Relaxed structures: P42/mnm MgF2(110) on F-43m ZnS(110)

3 cells of MgF2(110) on 3 of ZnS(110), with [1-10] along [1-1-2]; the film is strained by +2.4% and +1.4% in the plane and −0.7% along its normal. The learned potential PET-MAD placed the film on the substrate, for up to three pairs of terminations. DFT then relaxed up to 6 Å on each side of the interface, with the rest of the substrate held and the rest of the film rigid, and the same atoms of each slab alone.

The interface (72 F, 36 Mg, 30 S and 30 Zn atoms), relaxed in r2SCAN+rVV10:
168
Lattice="3.7975 5.3705 0 -7.595 5.3705 0 0 0 51.2" pbc="T T F"
S -3.799 4.121 6.733
S -0.002 4.121 6.733
S -3.799 9.491 6.733
Zn -1.902 3.067 7.299
Zn 1.896 3.067 7.299
Zn -1.902 8.438 7.299
Zn -3.796 5.366 8.674
Zn 0.002 5.366 8.674
Zn -3.796 10.737 8.674
S -1.898 1.343 8.775
S -5.695 6.714 8.775
S -1.898 6.714 8.775
S -3.796 4.047 10.632
S 0.001 4.047 10.632
S -3.796 9.418 10.632
Zn -1.898 2.696 10.681
Zn 1.9 2.696 10.681
Zn -1.898 8.066 10.681
Zn 0 0 12.552
S -1.899 1.343 12.552
Zn -3.798 5.37 12.552
Zn 0 5.37 12.552
S -5.696 6.713 12.552
S -1.899 6.713 12.552
Zn -1.899 2.685 14.451
Zn 1.899 2.685 14.451
S -3.797 4.028 14.451
S 0 4.028 14.451
Zn -1.899 8.056 14.451
S -3.798 9.398 14.451
Zn 0 0 16.35
S -1.899 1.343 16.35
Zn -3.798 5.37 16.35
Zn 0 5.37 16.35
S -5.696 6.713 16.35
S -1.899 6.713 16.35
Zn -1.899 2.685 18.248
Zn 1.899 2.685 18.248
S -3.797 4.028 18.248
S 0 4.028 18.248
Zn -1.899 8.056 18.248
S -3.798 9.398 18.248
Zn -7.56 5.402 20.13
Zn -0.038 5.38 20.108
S -5.656 6.738 20.128
S 1.881 6.686 20.128
Zn -3.787 5.349 20.171
S -1.914 6.745 20.212
S -0.067 3.909 21.926
Zn -5.592 8.172 21.967
Zn -1.973 2.571 22.109
S -3.802 4.01 22.098
S -3.704 9.513 22.084
Zn -1.916 8.05 22.193
Zn -0.113 5.55 23.432
Zn 0.135 0.468 23.7
Zn -3.848 5.547 23.807
S -5.555 7.046 23.915
S 1.793 6.569 23.953
S -1.904 6.725 24.163
F -4.099 4.528 25.658
F -1.311 3.069 25.885
F -7.029 5.782 25.858
Mg -2.839 3.561 26.923
Mg -5.417 5.33 26.942
F -4.238 6.993 26.927
F -0.162 7.235 26.917
Mg -0.372 1.768 26.965
F 0.947 3.353 26.98
Mg -2.188 7.117 26.976
F -2.717 8.99 26.973
F -1.715 5.24 27.101
Mg 0.26 5.258 27.118
F 2.205 5.484 27.055
Mg -4.705 8.948 27.094
F -4.145 4.42 28.23
F -1.619 2.627 28.311
F -6.64 6.251 28.272
F 0.292 5.3 29.03
F -2.211 7.142 28.969
F -4.728 8.926 29.013
Mg -4.123 4.431 30.227
Mg -6.647 6.233 30.244
F -4.629 6.387 30.241
Mg -1.594 2.643 30.256
F 0.428 2.808 30.26
Mg 1.581 4.435 30.291
F -2.12 4.6 30.252
F 2.733 6.061 30.265
Mg -0.968 6.227 30.269
F 0.186 7.853 30.262
Mg -3.473 8.014 30.269
F -2.333 9.651 30.25
F 0.311 5.33 31.529
F -2.22 7.12 31.529
F -4.752 8.91 31.529
F -1.588 2.646 32.224
F -4.12 4.436 32.224
F -6.652 6.226 32.224
Mg -0.322 1.75 33.487
F 0.828 3.382 33.488
Mg -2.854 3.54 33.487
F -1.704 5.172 33.488
Mg -5.385 5.33 33.487
Mg 0.31 5.331 33.487
F 2.324 5.49 33.487
F -4.236 6.962 33.488
Mg -2.221 7.122 33.487
F -0.207 7.28 33.487
Mg -4.753 8.912 33.487
F -2.739 9.07 33.487
F -1.588 2.644 34.75
F -4.119 4.435 34.75
F -6.651 6.225 34.75
F 0.31 5.331 35.445
F -2.221 7.121 35.445
F -4.753 8.911 35.445
Mg -1.589 2.646 36.708
F 0.426 2.804 36.709
Mg -4.12 4.436 36.708
Mg 1.577 4.435 36.708
F -2.106 4.595 36.709
F 2.727 6.067 36.71
Mg -6.652 6.226 36.708
Mg -0.955 6.226 36.708
F -4.638 6.385 36.709
F 0.195 7.857 36.71
Mg -3.487 8.016 36.708
F -2.337 9.648 36.71
F 0.311 5.33 37.971
F -2.22 7.12 37.971
F -4.752 8.91 37.971
F -1.588 2.646 38.666
F -4.12 4.436 38.666
F -6.652 6.226 38.666
Mg -0.323 1.749 39.901
F 0.824 3.373 39.942
Mg -2.854 3.539 39.901
F -1.707 5.163 39.942
Mg -5.386 5.33 39.901
F 2.326 5.495 39.946
F -4.239 6.953 39.942
F -0.205 7.285 39.946
F -2.737 9.076 39.946
Mg 0.309 5.329 39.976
Mg -2.223 7.119 39.976
Mg -4.754 8.91 39.976
F -1.586 2.646 41.183
F -4.118 4.436 41.183
F -6.649 6.226 41.183
F 0.31 5.328 41.938
F -2.221 7.118 41.938
F -4.753 8.908 41.938
Mg -1.59 2.644 43.091
Mg -4.122 4.434 43.091
Mg -6.654 6.225 43.091
F -1.035 0.744 43.289
F -3.567 2.534 43.289
F 0.387 2.754 43.296
F -6.098 4.324 43.289
Mg 1.577 4.432 43.336
F -2.144 4.545 43.296
Mg -0.955 6.223 43.336
F -4.676 6.335 43.296
Mg -3.486 8.013 43.336
F 0.314 5.329 44.462
F -2.218 7.119 44.462
F -4.749 8.91 44.462

The strained slab of P42/mnm MgF2(110) alone (72 F and 36 Mg atoms), relaxed in r2SCAN+rVV10:
108
Lattice="3.7975 5.3705 0 -7.595 5.3705 0 0 0 32" pbc="T T F"
F -1.583 2.644 6.641
F -4.115 4.434 6.641
F -6.647 6.224 6.641
Mg -0.318 1.748 7.751
F 0.869 3.427 7.813
Mg -2.85 3.538 7.751
F -1.662 5.218 7.813
Mg -5.381 5.329 7.751
F 2.292 5.44 7.812
F -4.194 7.008 7.813
F -0.239 7.23 7.812
F -2.771 9.02 7.812
Mg 0.315 5.329 8.001
Mg -2.217 7.119 8.001
Mg -4.748 8.909 8.001
F -1.584 2.643 9.163
F -4.116 4.433 9.163
F -6.647 6.224 9.163
F 0.316 5.33 9.912
F -2.216 7.12 9.912
F -4.748 8.91 9.912
Mg -1.584 2.644 11.123
Mg -4.116 4.434 11.123
Mg -6.647 6.225 11.123
F 0.432 2.811 11.159
Mg 1.581 4.434 11.195
F -2.099 4.601 11.159
F 2.729 6.059 11.16
Mg -0.951 6.225 11.195
F -4.631 6.391 11.159
F 0.197 7.849 11.16
Mg -3.482 8.015 11.195
F -2.334 9.639 11.16
F 0.315 5.329 12.431
F -2.216 7.12 12.431
F -4.748 8.91 12.431
F -1.584 2.645 13.126
F -4.116 4.435 13.126
F -6.648 6.226 13.126
Mg -0.318 1.75 14.389
F 0.832 3.382 14.391
Mg -2.85 3.54 14.389
F -1.7 5.172 14.391
Mg -5.381 5.33 14.389
Mg 0.314 5.331 14.389
F 2.328 5.489 14.39
F -4.232 6.962 14.391
Mg -2.218 7.121 14.389
F -0.203 7.28 14.39
Mg -4.749 8.911 14.389
F -2.735 9.07 14.39
F -1.584 2.644 15.653
F -4.115 4.434 15.653
F -6.647 6.224 15.653
F 0.314 5.33 16.347
F -2.217 7.121 16.347
F -4.749 8.911 16.347
Mg -1.585 2.646 17.61
F 0.43 2.804 17.611
Mg -4.116 4.436 17.61
Mg 1.581 4.435 17.611
F -2.102 4.594 17.611
F 2.73 6.067 17.612
Mg -6.648 6.226 17.61
Mg -0.951 6.225 17.611
F -4.634 6.385 17.611
F 0.199 7.857 17.612
Mg -3.483 8.015 17.611
F -2.333 9.647 17.612
F 0.315 5.329 18.874
F -2.216 7.12 18.874
F -4.748 8.91 18.874
F -1.584 2.645 19.568
F -4.116 4.435 19.568
F -6.648 6.226 19.568
Mg -0.319 1.749 20.803
F 0.828 3.372 20.844
Mg -2.85 3.539 20.803
F -1.703 5.162 20.844
Mg -5.382 5.329 20.803
F 2.33 5.495 20.848
F -4.235 6.953 20.844
F -0.201 7.285 20.848
F -2.733 9.075 20.848
Mg 0.313 5.329 20.878
Mg -2.219 7.119 20.878
Mg -4.75 8.909 20.878
F -1.582 2.646 22.085
F -4.114 4.436 22.085
F -6.645 6.226 22.085
F 0.314 5.327 22.84
F -2.217 7.118 22.84
F -4.749 8.908 22.84
Mg -1.586 2.644 23.993
Mg -4.118 4.434 23.993
Mg -6.65 6.224 23.993
F -1.031 0.744 24.191
F -3.563 2.534 24.191
F 0.391 2.754 24.198
F -6.094 4.324 24.191
Mg 1.581 4.432 24.238
F -2.141 4.544 24.198
Mg -0.951 6.222 24.238
F -4.672 6.334 24.198
Mg -3.482 8.012 24.238
F 0.318 5.329 25.364
F -2.214 7.119 25.364
F -4.745 8.909 25.364
